Relaxed structures from a DFT study of Cl at the Σ19 (331)[1-10] symmetric tilt grain boundary in fcc Cu

They can include metastable forms and reference structures, such as a clean host or a free molecule. Learned potentials proposed many of the starting structures, and made any amorphous part.

A periodic cell (ClCu223), relaxed in r2SCAN with the first 40 atoms held:
224
Lattice="10.1135 0 0 5.0567 11.0209 0 0 0 23.4153" pbc="T T T"
Cu 6.321 10.588 0.041
Cu 8.849 10.588 0.041
Cu 11.377 10.588 0.041
Cu 13.906 10.588 0.041
Cu 3.793 7.366 0.924
Cu 6.321 7.366 0.924
Cu 8.849 7.366 0.924
Cu 11.377 7.366 0.924
Cu 2.528 1.456 1.102
Cu 5.057 1.456 1.102
Cu 7.585 1.456 1.102
Cu 10.113 1.456 1.102
Cu 3.793 3.481 1.735
Cu 6.321 3.481 1.735
Cu 8.849 3.481 1.735
Cu 11.377 3.481 1.735
Cu 5.057 9.271 1.764
Cu 7.585 9.271 1.764
Cu 10.113 9.271 1.764
Cu 12.641 9.271 1.764
Cu 2.528 3.761 21.651
Cu 5.057 3.761 21.651
Cu 7.585 3.761 21.651
Cu 10.113 3.761 21.651
Cu 6.321 8.992 21.681
Cu 8.849 8.992 21.681
Cu 11.377 8.992 21.681
Cu 13.906 8.992 21.681
Cu 5.057 6.966 22.313
Cu 7.585 6.966 22.313
Cu 10.113 6.966 22.313
Cu 12.641 6.966 22.313
Cu 1.264 1.856 22.492
Cu 3.793 1.856 22.492
Cu 6.321 1.856 22.492
Cu 8.849 1.856 22.492
Cu 3.793 5.078 23.374
Cu 6.321 5.078 23.374
Cu 8.849 5.078 23.374
Cu 11.377 5.078 23.374
Cu 5.055 5.627 2.311
Cu 7.584 5.628 2.31
Cu 10.112 5.629 2.306
Cu 12.641 5.628 2.307
Cu 1.264 0.128 2.71
Cu 3.791 0.129 2.709
Cu 6.32 0.13 2.71
Cu 8.849 0.129 2.709
Cu 3.793 7.694 3.334
Cu 6.32 7.692 3.337
Cu 8.846 7.694 3.332
Cu 11.376 7.695 3.33
Cu 2.526 2.152 3.477
Cu 5.056 2.155 3.477
Cu 7.586 2.156 3.477
Cu 10.114 2.152 3.477
Cu 3.793 4.239 4.11
Cu 6.32 4.241 4.115
Cu 8.848 4.24 4.109
Cu 11.377 4.239 4.095
Cu 5.057 9.688 4.274
Cu 7.583 9.689 4.273
Cu 10.11 9.691 4.269
Cu 12.643 9.691 4.269
Cu 5.056 6.25 4.918
Cu 7.584 6.25 4.916
Cu 10.111 6.25 4.903
Cu 12.643 6.249 4.904
Cu 1.263 0.683 5.133
Cu 3.791 0.69 5.127
Cu 6.321 0.692 5.127
Cu 8.85 0.69 5.128
Cu 2.527 2.743 5.841
Cu 5.057 2.746 5.847
Cu 7.582 2.746 5.846
Cu 10.111 2.743 5.842
Cu 3.794 8.255 5.839
Cu 6.32 8.253 5.846
Cu 8.845 8.254 5.837
Cu 11.377 8.257 5.827
Cu 11.376 4.79 6.516
Cu 3.794 4.8 6.556
Cu 6.319 4.804 6.563
Cu 8.844 4.8 6.553
Cu 5.055 10.264 6.767
Cu 7.584 10.263 6.765
Cu 10.11 10.269 6.75
Cu 12.644 10.271 6.751
Cu 5.056 6.818 7.419
Cu 7.584 6.817 7.417
Cu 10.113 6.814 7.387
Cu 12.641 6.814 7.39
Cu 1.263 1.252 7.572
Cu 3.789 1.253 7.569
Cu 6.319 1.251 7.571
Cu 8.85 1.254 7.57
Cu 2.533 3.325 8.214
Cu 5.059 3.334 8.221
Cu 7.58 3.334 8.221
Cu 10.106 3.325 8.215
Cu 6.321 8.825 8.346
Cu 8.844 8.836 8.334
Cu 11.378 8.841 8.31
Cu 13.911 8.837 8.335
Cu 11.377 5.316 8.903
Cu 3.788 5.351 8.994
Cu 6.319 5.356 8.995
Cu 8.851 5.35 8.992
Cu 10.102 10.901 9.348
Cu 12.651 10.901 9.348
Cu 5.063 10.892 9.372
Cu 7.577 10.891 9.372
Cu 10.087 7.293 9.817
Cu 12.663 7.294 9.821
Cu 5.056 7.262 9.915
Cu 7.58 7.26 9.913
Cu 1.26 1.996 9.965
Cu 3.795 1.986 9.96
Cu 6.317 2.001 9.967
Cu 8.837 1.987 9.961
Cu 2.533 3.986 10.602
Cu 5.05 4.014 10.614
Cu 7.586 4.015 10.614
Cu 10.104 3.987 10.603
Cu 11.374 9.258 10.709
Cu 6.318 9.156 10.765
Cu 8.842 9.171 10.756
Cu 13.906 9.175 10.757
Cu 6.315 5.941 11.645
Cu 1.272 0.399 11.75
Cu 3.865 5.941 11.654
Cu 8.767 5.939 11.655
Cl 11.376 6.389 11.651
Cu 3.804 0.407 11.757
Cu 6.33 0.432 11.774
Cu 8.854 0.409 11.76
Cu 6.325 3.668 12.648
Cu 3.786 3.698 12.666
Cu 8.862 3.696 12.667
Cu 11.381 3.72 12.669
Cu 5.054 9.524 12.801
Cu 7.593 9.524 12.8
Cu 10.122 9.52 12.801
Cu 12.639 9.52 12.803
Cu 2.531 1.769 13.445
Cu 10.121 1.77 13.448
Cu 5.059 1.758 13.466
Cu 7.591 1.758 13.468
Cu 3.822 7.51 13.51
Cu 6.325 7.517 13.451
Cu 8.828 7.511 13.509
Cu 11.381 7.503 13.624
Cu 7.583 5.384 14.05
Cu 5.066 5.384 14.052
Cu 2.568 5.341 14.211
Cu 10.081 5.342 14.209
Cu 6.325 10.895 14.393
Cu 8.849 10.892 14.401
Cu 11.381 10.879 14.406
Cu 13.915 10.891 14.402
Cu 3.805 3.291 15.073
Cu 6.325 3.312 15.058
Cu 8.845 3.29 15.074
Cu 11.382 3.301 15.074
Cu 5.073 8.877 15.202
Cu 7.577 8.877 15.202
Cu 10.105 8.874 15.213
Cu 12.657 8.873 15.214
Cu 6.325 6.778 15.84
Cu 3.801 6.788 15.878
Cu 8.848 6.788 15.877
Cu 11.381 6.777 15.927
Cu 2.53 1.312 15.984
Cu 5.062 1.308 15.986
Cu 7.585 1.307 15.987
Cu 10.119 1.312 15.985
Cu 5.06 4.755 16.642
Cu 7.588 4.755 16.641
Cu 2.534 4.74 16.684
Cu 10.116 4.739 16.683
Cu 6.323 10.334 16.857
Cu 8.851 10.329 16.854
Cu 11.38 10.328 16.859
Cu 13.91 10.329 16.855
Cu 1.266 2.732 17.575
Cu 3.797 2.736 17.569
Cu 6.323 2.741 17.563
Cu 8.85 2.735 17.568
Cu 5.06 8.272 17.573
Cu 7.586 8.273 17.573
Cu 10.115 8.279 17.593
Cu 12.645 8.278 17.593
Cu 3.794 6.204 18.292
Cu 6.323 6.204 18.277
Cu 8.852 6.203 18.291
Cu 11.379 6.201 18.316
Cu 2.531 0.741 18.5
Cu 5.058 0.744 18.5
Cu 7.586 0.744 18.5
Cu 10.112 0.741 18.501
Cu 2.531 4.171 19.149
Cu 5.059 4.178 19.135
Cu 7.587 4.178 19.135
Cu 10.114 4.171 19.149
Cu 6.322 9.756 19.303
Cu 8.848 9.759 19.308
Cu 11.378 9.761 19.311
Cu 13.908 9.759 19.309
Cu 5.058 7.667 19.937
Cu 7.584 7.667 19.938
Cu 10.112 7.67 19.948
Cu 12.642 7.669 19.947
Cu 1.265 2.179 20.081
Cu 3.795 2.183 20.08
Cu 6.321 2.186 20.079
Cu 8.848 2.183 20.081
Cu 3.793 5.639 20.704
Cu 6.321 5.639 20.7
Cu 8.848 5.638 20.705
Cu 11.377 5.636 20.714
Cu 2.528 0.119 21.108
Cu 5.057 0.119 21.11
Cu 7.585 0.119 21.109
Cu 10.114 0.119 21.108

A periodic cell (ClCu223), relaxed in r2SCAN with the first 40 atoms held:
224
Lattice="10.1135 0 0 5.0567 11.0209 0 0 0 23.4153" pbc="T T T"
Cu 6.321 10.588 0.041
Cu 8.849 10.588 0.041
Cu 11.377 10.588 0.041
Cu 13.906 10.588 0.041
Cu 3.793 7.366 0.924
Cu 6.321 7.366 0.924
Cu 8.849 7.366 0.924
Cu 11.377 7.366 0.924
Cu 2.528 1.456 1.102
Cu 5.057 1.456 1.102
Cu 7.585 1.456 1.102
Cu 10.113 1.456 1.102
Cu 3.793 3.481 1.735
Cu 6.321 3.481 1.735
Cu 8.849 3.481 1.735
Cu 11.377 3.481 1.735
Cu 5.057 9.271 1.764
Cu 7.585 9.271 1.764
Cu 10.113 9.271 1.764
Cu 12.641 9.271 1.764
Cu 2.528 3.761 21.651
Cu 5.057 3.761 21.651
Cu 7.585 3.761 21.651
Cu 10.113 3.761 21.651
Cu 6.321 8.992 21.681
Cu 8.849 8.992 21.681
Cu 11.377 8.992 21.681
Cu 13.906 8.992 21.681
Cu 5.057 6.966 22.313
Cu 7.585 6.966 22.313
Cu 10.113 6.966 22.313
Cu 12.641 6.966 22.313
Cu 1.264 1.856 22.492
Cu 3.793 1.856 22.492
Cu 6.321 1.856 22.492
Cu 8.849 1.856 22.492
Cu 3.793 5.078 23.374
Cu 6.321 5.078 23.374
Cu 8.849 5.078 23.374
Cu 11.377 5.078 23.374
Cu 5.055 5.627 2.307
Cu 7.586 5.627 2.307
Cu 10.113 5.628 2.307
Cu 12.642 5.628 2.306
Cu 1.262 0.127 2.704
Cu 3.792 0.127 2.711
Cu 6.319 0.128 2.716
Cu 8.847 0.128 2.71
Cu 3.79 7.696 3.335
Cu 6.319 7.695 3.331
Cu 8.849 7.696 3.335
Cu 11.376 7.695 3.335
Cu 2.528 2.151 3.477
Cu 5.057 2.152 3.481
Cu 7.583 2.152 3.481
Cu 10.111 2.152 3.477
Cu 3.791 4.237 4.109
Cu 6.319 4.241 4.11
Cu 8.848 4.239 4.109
Cu 11.376 4.24 4.108
Cu 5.055 9.689 4.275
Cu 7.582 9.689 4.274
Cu 10.113 9.688 4.278
Cu 12.638 9.689 4.279
Cu 10.112 6.249 4.908
Cu 12.641 6.25 4.909
Cu 5.056 6.252 4.906
Cu 7.581 6.252 4.905
Cu 1.262 0.679 5.117
Cu 3.795 0.681 5.135
Cu 6.319 0.686 5.146
Cu 8.842 0.683 5.135
Cu 2.527 2.743 5.84
Cu 5.056 2.745 5.85
Cu 7.581 2.746 5.849
Cu 10.109 2.744 5.84
Cu 3.791 8.257 5.84
Cu 6.318 8.252 5.839
Cu 8.845 8.256 5.84
Cu 11.374 8.252 5.841
Cu 3.8 4.815 6.541
Cu 8.836 4.814 6.541
Cu 11.375 4.804 6.549
Cu 6.318 4.803 6.555
Cu 5.051 10.256 6.773
Cu 7.584 10.256 6.772
Cu 10.114 10.256 6.782
Cu 12.634 10.257 6.781
Cu 5.055 6.818 7.408
Cu 7.581 6.817 7.408
Cu 10.111 6.823 7.405
Cu 12.638 6.822 7.404
Cu 1.26 1.258 7.528
Cu 3.792 1.254 7.576
Cu 6.317 1.252 7.589
Cu 8.842 1.256 7.577
Cu 5.06 3.344 8.223
Cu 7.576 3.343 8.224
Cu 2.549 3.368 8.182
Cu 10.087 3.366 8.184
Cu 6.317 8.798 8.346
Cu 8.857 8.789 8.347
Cu 13.891 8.788 8.348
Cu 11.375 8.812 8.362
Cu 3.792 5.367 8.975
Cu 6.317 5.369 8.986
Cu 8.843 5.365 8.976
Cu 11.374 5.372 8.971
Cu 5.005 10.79 9.3
Cu 7.624 10.788 9.298
Cu 10.115 10.879 9.392
Cu 12.628 10.88 9.392
Cu 5.051 7.243 9.93
Cu 7.58 7.244 9.929
Cu 10.106 7.242 9.93
Cu 12.638 7.24 9.929
Cu 3.859 2.006 9.964
Cu 6.315 2.016 9.991
Cu 8.774 2.006 9.966
Cl 1.28 1.936 10.297
Cu 2.549 4.102 10.621
Cu 5.052 4.056 10.617
Cu 7.579 4.055 10.617
Cu 10.085 4.098 10.62
Cu 8.842 9.146 10.775
Cu 11.37 9.136 10.78
Cu 13.895 9.143 10.776
Cu 6.312 9.151 10.77
Cu 3.794 5.965 11.682
Cu 6.314 5.955 11.667
Cu 8.835 5.963 11.679
Cu 11.371 5.968 11.668
Cu 3.821 0.387 11.782
Cu 6.318 0.399 11.761
Cu 8.816 0.385 11.78
Cu 1.258 0.332 11.894
Cu 3.797 3.691 12.663
Cu 6.321 3.683 12.651
Cu 8.845 3.691 12.661
Cu 11.377 3.75 12.718
Cu 5.043 9.499 12.815
Cu 7.59 9.501 12.815
Cu 10.116 9.511 12.816
Cu 12.63 9.51 12.816
Cu 2.534 1.779 13.514
Cu 5.055 1.762 13.464
Cu 7.584 1.762 13.462
Cu 10.104 1.78 13.511
Cu 3.788 7.513 13.488
Cu 6.318 7.507 13.482
Cu 8.847 7.513 13.486
Cu 11.374 7.51 13.485
Cu 2.537 5.397 14.083
Cu 5.059 5.387 14.065
Cu 7.578 5.387 14.064
Cu 10.1 5.398 14.082
Cu 6.319 10.884 14.417
Cu 8.847 10.884 14.408
Cu 11.376 10.886 14.408
Cu 13.905 10.883 14.407
Cu 3.796 3.318 15.073
Cu 6.32 3.313 15.059
Cu 8.843 3.319 15.071
Cu 11.376 3.312 15.093
Cu 5.057 8.863 15.208
Cu 7.584 8.864 15.207
Cu 10.112 8.868 15.206
Cu 12.642 8.868 15.207
Cu 3.794 6.779 15.862
Cu 6.32 6.779 15.859
Cu 8.845 6.779 15.861
Cu 11.376 6.78 15.857
Cu 2.528 1.31 16.006
Cu 5.055 1.315 15.986
Cu 7.584 1.316 15.984
Cu 10.11 1.31 16.005
Cu 5.059 4.756 16.646
Cu 7.581 4.757 16.646
Cu 2.529 4.76 16.653
Cu 10.111 4.76 16.653
Cu 6.32 10.324 16.858
Cu 8.849 10.329 16.856
Cu 11.377 10.33 16.857
Cu 13.905 10.329 16.856
Cu 1.263 2.745 17.576
Cu 3.792 2.745 17.569
Cu 6.32 2.744 17.565
Cu 8.848 2.746 17.568
Cu 5.055 8.271 17.579
Cu 7.584 8.271 17.578
Cu 10.111 8.271 17.575
Cu 12.641 8.271 17.576
Cu 3.792 6.204 18.287
Cu 6.319 6.204 18.285
Cu 8.846 6.204 18.287
Cu 11.376 6.207 18.286
Cu 2.527 0.744 18.507
Cu 5.056 0.746 18.499
Cu 7.584 0.747 18.498
Cu 10.112 0.744 18.507
Cu 2.528 4.181 19.139
Cu 5.056 4.18 19.136
Cu 7.584 4.18 19.136
Cu 10.112 4.181 19.139
Cu 6.32 9.758 19.306
Cu 8.848 9.758 19.304
Cu 11.376 9.757 19.305
Cu 13.904 9.758 19.305
Cu 5.055 7.668 19.941
Cu 7.583 7.668 19.94
Cu 10.111 7.668 19.939
Cu 12.64 7.668 19.939
Cu 1.263 2.188 20.081
Cu 3.792 2.187 20.079
Cu 6.319 2.187 20.079
Cu 8.848 2.187 20.079
Cu 3.792 5.639 20.704
Cu 6.32 5.639 20.703
Cu 8.848 5.639 20.705
Cu 11.377 5.64 20.703
Cu 2.528 0.119 21.11
Cu 5.057 0.12 21.105
Cu 7.585 0.12 21.104
Cu 10.113 0.119 21.109

A periodic cell (ClCu223), relaxed in r2SCAN with the first 40 atoms held:
224
Lattice="10.1135 0 0 5.0567 11.0209 0 0 0 23.4153" pbc="T T T"
Cu 6.321 10.588 0.041
Cu 8.849 10.588 0.041
Cu 11.377 10.588 0.041
Cu 13.906 10.588 0.041
Cu 3.793 7.366 0.924
Cu 6.321 7.366 0.924
Cu 8.849 7.366 0.924
Cu 11.377 7.366 0.924
Cu 2.528 1.456 1.102
Cu 5.057 1.456 1.102
Cu 7.585 1.456 1.102
Cu 10.113 1.456 1.102
Cu 3.793 3.481 1.735
Cu 6.321 3.481 1.735
Cu 8.849 3.481 1.735
Cu 11.377 3.481 1.735
Cu 5.057 9.271 1.764
Cu 7.585 9.271 1.764
Cu 10.113 9.271 1.764
Cu 12.641 9.271 1.764
Cu 2.528 3.761 21.651
Cu 5.057 3.761 21.651
Cu 7.585 3.761 21.651
Cu 10.113 3.761 21.651
Cu 6.321 8.992 21.681
Cu 8.849 8.992 21.681
Cu 11.377 8.992 21.681
Cu 13.906 8.992 21.681
Cu 5.057 6.966 22.313
Cu 7.585 6.966 22.313
Cu 10.113 6.966 22.313
Cu 12.641 6.966 22.313
Cu 1.264 1.856 22.492
Cu 3.793 1.856 22.492
Cu 6.321 1.856 22.492
Cu 8.849 1.856 22.492
Cu 3.793 5.078 23.374
Cu 6.321 5.078 23.374
Cu 8.849 5.078 23.374
Cu 11.377 5.078 23.374
Cu 5.057 5.63 2.309
Cu 7.584 5.63 2.308
Cu 10.113 5.63 2.308
Cu 12.642 5.631 2.308
Cu 1.263 0.129 2.713
Cu 3.791 0.129 2.712
Cu 6.32 0.128 2.711
Cu 8.848 0.129 2.713
Cu 3.791 7.698 3.335
Cu 6.319 7.699 3.338
Cu 8.846 7.698 3.334
Cu 11.376 7.699 3.336
Cu 2.529 2.156 3.477
Cu 5.056 2.156 3.477
Cu 7.584 2.156 3.477
Cu 10.112 2.156 3.477
Cu 3.792 4.246 4.109
Cu 6.321 4.245 4.111
Cu 8.848 4.246 4.109
Cu 11.376 4.247 4.107
Cu 5.056 9.693 4.279
Cu 7.582 9.693 4.278
Cu 10.111 9.692 4.278
Cu 12.641 9.691 4.278
Cu 5.056 6.257 4.914
Cu 7.583 6.258 4.913
Cu 10.112 6.257 4.914
Cu 12.64 6.257 4.914
Cu 1.263 0.696 5.135
Cu 3.791 0.691 5.132
Cu 6.32 0.691 5.129
Cu 8.849 0.691 5.133
Cu 2.525 2.757 5.841
Cu 5.056 2.755 5.84
Cu 7.584 2.755 5.84
Cu 10.114 2.757 5.842
Cu 3.795 8.258 5.845
Cu 8.844 8.258 5.843
Cu 11.376 8.259 5.843
Cu 6.32 8.261 5.852
Cu 8.847 4.814 6.55
Cu 3.791 4.814 6.55
Cu 6.319 4.812 6.552
Cu 11.376 4.81 6.552
Cu 5.061 10.27 6.773
Cu 7.578 10.271 6.772
Cu 10.106 10.274 6.772
Cu 12.646 10.274 6.772
Cu 5.06 6.825 7.418
Cu 7.58 6.825 7.418
Cu 10.113 6.829 7.417
Cu 12.64 6.828 7.417
Cu 1.262 1.263 7.581
Cu 3.78 1.277 7.558
Cu 6.32 1.272 7.558
Cu 8.859 1.277 7.557
Cu 2.526 3.345 8.214
Cu 10.112 3.344 8.214
Cu 5.052 3.351 8.212
Cu 7.586 3.35 8.212
Cu 8.839 8.825 8.344
Cu 11.377 8.839 8.312
Cu 13.915 8.826 8.346
Cu 6.32 8.824 8.362
Cu 3.799 5.358 8.978
Cu 6.32 5.361 8.986
Cu 8.84 5.359 8.979
Cu 11.375 5.359 8.981
Cu 10.079 10.957 9.32
Cu 12.672 10.957 9.319
Cu 5.064 10.911 9.375
Cu 7.573 10.911 9.374
Cu 6.317 2.018 9.944
Cu 5.063 7.239 9.943
Cu 7.573 7.24 9.944
Cu 10.061 7.201 9.915
Cu 12.688 7.198 9.912
Cu 1.261 2.028 9.972
Cu 3.785 2.029 9.966
Cu 8.849 2.028 9.965
Cu 2.53 4.049 10.602
Cu 5.058 4.039 10.606
Cu 7.578 4.038 10.607
Cu 10.106 4.048 10.603
Cu 6.314 9.159 10.785
Cu 8.754 9.198 10.752
Cu 13.989 9.195 10.754
Cl 11.383 8.916 10.921
Cu 3.798 0.444 11.75
Cu 3.795 5.918 11.685
Cu 6.317 5.919 11.674
Cu 8.836 5.917 11.685
Cu 11.372 5.867 11.72
Cu 1.268 0.432 11.758
Cu 8.851 0.444 11.751
Cu 6.324 0.523 11.786
Cu 3.793 3.618 12.628
Cu 6.323 3.628 12.636
Cu 8.854 3.618 12.628
Cu 11.38 3.587 12.621
Cu 5.06 9.552 12.823
Cu 7.581 9.552 12.821
Cu 10.087 9.567 12.836
Cu 12.669 9.569 12.841
Cu 6.321 7.518 13.448
Cu 2.53 1.724 13.5
Cu 5.052 1.734 13.505
Cu 7.594 1.733 13.507
Cu 10.116 1.723 13.5
Cu 3.796 7.514 13.463
Cu 8.848 7.514 13.461
Cu 11.378 7.473 13.558
Cu 10.111 5.35 14.032
Cu 2.532 5.35 14.032
Cu 5.058 5.365 14.025
Cu 7.586 5.365 14.026
Cu 6.322 10.869 14.445
Cu 8.85 10.871 14.441
Cu 11.378 10.876 14.442
Cu 13.908 10.871 14.444
Cu 3.795 3.303 15.055
Cu 6.322 3.304 15.06
Cu 8.85 3.303 15.056
Cu 11.379 3.304 15.056
Cu 5.062 8.844 15.203
Cu 7.583 8.844 15.201
Cu 12.646 8.85 15.209
Cu 10.113 8.85 15.207
Cu 3.793 6.755 15.836
Cu 6.322 6.753 15.825
Cu 8.851 6.755 15.835
Cu 11.379 6.751 15.883
Cu 2.531 1.309 16.006
Cu 5.057 1.312 16.012
Cu 7.585 1.312 16.013
Cu 10.112 1.309 16.007
Cu 2.531 4.739 16.638
Cu 5.058 4.745 16.636
Cu 7.586 4.745 16.635
Cu 10.112 4.74 16.638
Cu 6.321 10.314 16.868
Cu 8.848 10.314 16.867
Cu 11.379 10.317 16.869
Cu 13.909 10.314 16.868
Cu 1.264 2.74 17.569
Cu 3.793 2.745 17.573
Cu 6.321 2.746 17.574
Cu 8.849 2.745 17.574
Cu 5.057 8.251 17.567
Cu 7.586 8.25 17.566
Cu 10.114 8.256 17.573
Cu 12.644 8.256 17.573
Cu 3.792 6.192 18.277
Cu 6.321 6.193 18.272
Cu 8.851 6.192 18.277
Cu 11.378 6.188 18.291
Cu 2.528 0.741 18.508
Cu 5.056 0.741 18.508
Cu 7.586 0.741 18.509
Cu 10.114 0.741 18.508
Cu 2.528 4.176 19.139
Cu 5.056 4.18 19.138
Cu 7.585 4.18 19.138
Cu 10.114 4.176 19.139
Cu 6.321 9.748 19.304
Cu 8.849 9.749 19.306
Cu 13.907 9.749 19.306
Cu 11.378 9.75 19.308
Cu 5.056 7.661 19.934
Cu 7.585 7.661 19.934
Cu 10.113 7.661 19.936
Cu 12.641 7.661 19.937
Cu 1.263 2.187 20.081
Cu 3.792 2.186 20.081
Cu 6.321 2.187 20.081
Cu 8.848 2.186 20.081
Cu 3.791 5.638 20.703
Cu 6.32 5.638 20.701
Cu 8.849 5.638 20.703
Cu 11.377 5.636 20.708
Cu 2.527 0.117 21.107
Cu 5.056 0.118 21.107
Cu 7.585 0.119 21.107
Cu 10.114 0.119 21.105

A periodic cell (ClCu223), relaxed in r2SCAN with the first 40 atoms held:
224
Lattice="10.1135 0 0 5.0567 11.0209 0 0 0 23.4153" pbc="T T T"
Cu 6.321 10.588 0.041
Cu 8.849 10.588 0.041
Cu 11.377 10.588 0.041
Cu 13.906 10.588 0.041
Cu 3.793 7.366 0.924
Cu 6.321 7.366 0.924
Cu 8.849 7.366 0.924
Cu 11.377 7.366 0.924
Cu 2.528 1.456 1.102
Cu 5.057 1.456 1.102
Cu 7.585 1.456 1.102
Cu 10.113 1.456 1.102
Cu 3.793 3.481 1.735
Cu 6.321 3.481 1.735
Cu 8.849 3.481 1.735
Cu 11.377 3.481 1.735
Cu 5.057 9.271 1.764
Cu 7.585 9.271 1.764
Cu 10.113 9.271 1.764
Cu 12.641 9.271 1.764
Cu 2.528 3.761 21.651
Cu 5.057 3.761 21.651
Cu 7.585 3.761 21.651
Cu 10.113 3.761 21.651
Cu 6.321 8.992 21.681
Cu 8.849 8.992 21.681
Cu 11.377 8.992 21.681
Cu 13.906 8.992 21.681
Cu 5.057 6.966 22.313
Cu 7.585 6.966 22.313
Cu 10.113 6.966 22.313
Cu 12.641 6.966 22.313
Cu 1.264 1.856 22.492
Cu 3.793 1.856 22.492
Cu 6.321 1.856 22.492
Cu 8.849 1.856 22.492
Cu 3.793 5.078 23.374
Cu 6.321 5.078 23.374
Cu 8.849 5.078 23.374
Cu 11.377 5.078 23.374
Cu 5.056 5.631 2.31
Cu 7.584 5.632 2.305
Cu 10.113 5.631 2.299
Cu 12.642 5.631 2.308
Cu 1.264 0.132 2.712
Cu 3.792 0.132 2.709
Cu 6.321 0.132 2.709
Cu 8.848 0.131 2.711
Cu 3.793 7.701 3.338
Cu 6.317 7.701 3.336
Cu 8.846 7.702 3.334
Cu 11.378 7.701 3.335
Cu 2.528 2.162 3.476
Cu 5.057 2.162 3.474
Cu 7.585 2.163 3.476
Cu 10.113 2.164 3.476
Cu 3.793 4.254 4.11
Cu 6.319 4.256 4.109
Cu 8.848 4.254 4.109
Cu 11.376 4.254 4.109
Cu 5.055 9.699 4.279
Cu 7.582 9.698 4.276
Cu 10.113 9.699 4.273
Cu 12.642 9.697 4.276
Cu 5.056 6.266 4.922
Cu 7.581 6.263 4.916
Cu 10.112 6.258 4.895
Cu 12.644 6.262 4.917
Cu 1.258 0.706 5.129
Cu 3.79 0.706 5.123
Cu 6.323 0.707 5.124
Cu 8.854 0.707 5.129
Cu 2.524 2.776 5.837
Cu 5.055 2.771 5.836
Cu 7.586 2.776 5.837
Cu 10.112 2.772 5.846
Cu 6.319 8.266 5.849
Cu 8.847 8.266 5.838
Cu 11.378 8.266 5.839
Cu 3.792 8.266 5.851
Cu 3.793 4.828 6.562
Cu 6.317 4.828 6.561
Cu 8.848 4.829 6.557
Cu 11.376 4.829 6.557
Cu 10.113 10.291 6.75
Cu 5.055 10.276 6.779
Cu 7.57 10.295 6.75
Cu 12.655 10.296 6.75
Cu 5.055 6.84 7.428
Cu 7.591 6.844 7.43
Cu 10.113 6.838 7.393
Cu 12.633 6.843 7.432
Cu 3.787 1.293 7.55
Cu 1.257 1.286 7.564
Cu 6.322 1.293 7.55
Cu 8.852 1.287 7.565
Cu 2.529 3.358 8.213
Cu 5.056 3.366 8.216
Cu 7.581 3.357 8.214
Cu 10.111 3.364 8.226
Cu 8.833 8.865 8.296
Cu 11.395 8.865 8.297
Cu 6.323 8.837 8.358
Cu 13.904 8.838 8.358
Cu 3.791 5.386 9.003
Cu 6.32 5.387 9.003
Cu 8.845 5.374 8.973
Cu 11.38 5.374 8.974
Cu 7.572 10.926 9.325
Cu 10.111 10.939 9.302
Cu 12.649 10.927 9.326
Cu 5.054 10.92 9.362
Cu 3.787 2.019 9.949
Cu 6.319 2.019 9.95
Cu 7.535 7.279 9.949
Cu 12.686 7.278 9.948
Cu 1.265 2.009 9.96
Cu 8.84 2.009 9.96
Cu 5.054 7.281 9.967
Cu 2.521 4.032 10.594
Cu 5.055 4.02 10.601
Cu 7.588 4.032 10.595
Cu 10.111 4.008 10.612
Cl 10.105 7.286 10.573
Cu 8.799 9.321 10.703
Cu 11.417 9.32 10.702
Cu 6.308 9.217 10.763
Cu 13.908 9.218 10.763
Cu 3.812 5.904 11.662
Cu 6.294 5.904 11.664
Cu 1.269 0.443 11.773
Cu 8.853 0.443 11.773
Cu 3.801 0.468 11.774
Cu 6.321 0.467 11.776
Cu 8.758 5.798 11.835
Cu 11.463 5.8 11.834
Cu 8.858 3.539 12.63
Cu 11.375 3.539 12.629
Cu 3.791 3.606 12.627
Cu 6.329 3.606 12.628
Cu 5.056 9.531 12.807
Cu 7.596 9.526 12.804
Cu 12.63 9.526 12.805
Cu 10.114 9.554 12.804
Cu 3.785 7.498 13.442
Cu 6.328 7.499 13.442
Cu 2.539 1.709 13.521
Cu 5.06 1.728 13.516
Cu 7.581 1.709 13.521
Cu 10.117 1.688 13.531
Cu 8.842 7.509 13.543
Cu 11.385 7.508 13.545
Cu 5.058 5.349 14.023
Cu 2.532 5.337 14.059
Cu 7.585 5.335 14.059
Cu 10.115 5.333 14.064
Cu 6.326 10.84 14.44
Cu 13.905 10.84 14.44
Cu 8.851 10.851 14.439
Cu 11.38 10.851 14.44
Cu 3.793 3.296 15.063
Cu 6.324 3.295 15.064
Cu 8.851 3.28 15.07
Cu 11.379 3.281 15.069
Cu 5.059 8.824 15.191
Cu 7.576 8.84 15.212
Cu 10.115 8.846 15.216
Cu 12.654 8.839 15.213
Cu 3.795 6.743 15.832
Cu 6.322 6.743 15.83
Cu 8.852 6.744 15.871
Cu 11.378 6.744 15.872
Cu 2.529 1.29 16.014
Cu 5.057 1.295 16.007
Cu 7.587 1.29 16.014
Cu 10.115 1.287 16.018
Cu 2.53 4.732 16.643
Cu 5.059 4.737 16.638
Cu 7.588 4.732 16.643
Cu 10.115 4.726 16.648
Cu 6.318 10.3 16.871
Cu 8.849 10.304 16.87
Cu 11.379 10.304 16.871
Cu 13.91 10.299 16.871
Cu 1.266 2.73 17.577
Cu 3.793 2.732 17.572
Cu 6.321 2.732 17.573
Cu 8.849 2.73 17.578
Cu 5.058 8.239 17.565
Cu 7.586 8.243 17.574
Cu 10.115 8.247 17.58
Cu 12.643 8.242 17.575
Cu 3.794 6.185 18.277
Cu 6.322 6.184 18.276
Cu 8.851 6.183 18.289
Cu 11.378 6.183 18.29
Cu 2.527 0.731 18.51
Cu 5.056 0.733 18.508
Cu 7.585 0.731 18.51
Cu 10.113 0.731 18.513
Cu 2.53 4.171 19.139
Cu 5.057 4.171 19.138
Cu 7.585 4.171 19.139
Cu 10.114 4.169 19.142
Cu 6.32 9.741 19.307
Cu 8.848 9.744 19.309
Cu 11.377 9.744 19.309
Cu 13.906 9.742 19.307
Cu 5.055 7.657 19.935
Cu 7.583 7.657 19.938
Cu 10.112 7.658 19.942
Cu 12.64 7.657 19.938
Cu 1.264 2.181 20.083
Cu 3.792 2.181 20.081
Cu 6.32 2.181 20.081
Cu 8.848 2.181 20.083
Cu 3.792 5.636 20.703
Cu 6.32 5.635 20.703
Cu 8.848 5.634 20.707
Cu 11.377 5.634 20.707
Cu 2.528 0.116 21.109
Cu 5.056 0.116 21.107
Cu 7.584 0.117 21.107
Cu 10.113 0.116 21.108
